Relaxed structures from a DFT study of gaseous Rh(CNMe); name: (methyl isocyanide)rhodium

They can include metastable forms and fragments. An ion may have rearranged or come apart. Learned potentials proposed many of the starting structures.

The neutral form of Rh(CNMe) (2 C, 3 H, 1 N and 1 Rh atoms, doublet), relaxed in ωB97X-D3(BJ):
7
pbc="F F F"
Rh -1.041 1.158 -3.025
C -0.471 0.527 -1.367
N -0.114 0.13 -0.326
C 0.321 -0.358 0.933
H -0.522 -0.406 1.624
H 1.083 0.306 1.345
H 0.744 -1.358 0.816

The cation of Rh(CNMe) (2 C, 3 H, 1 N and 1 Rh atoms, charge +1, triplet), relaxed in ωB97X-D3(BJ):
7
pbc="F F F"
Rh -1.07 1.177 -3.114
C -0.459 0.506 -1.339
N -0.108 0.12 -0.316
C 0.33 -0.363 0.961
H -0.531 -0.412 1.627
H 1.076 0.326 1.355
H 0.762 -1.354 0.827

The anion of Rh(CNMe) (2 C, 3 H, 1 N and 1 Rh atoms, charge -1, singlet), relaxed in ωB97X-D3(BJ):
7
pbc="F F F"
Rh -1.356 0.625 -2.616
C -0.378 0.694 -1.204
N 0.332 0.754 -0.191
C 0.342 -0.308 0.796
H -0.328 -1.134 0.526
H 0.032 0.079 1.775
H 1.356 -0.71 0.913
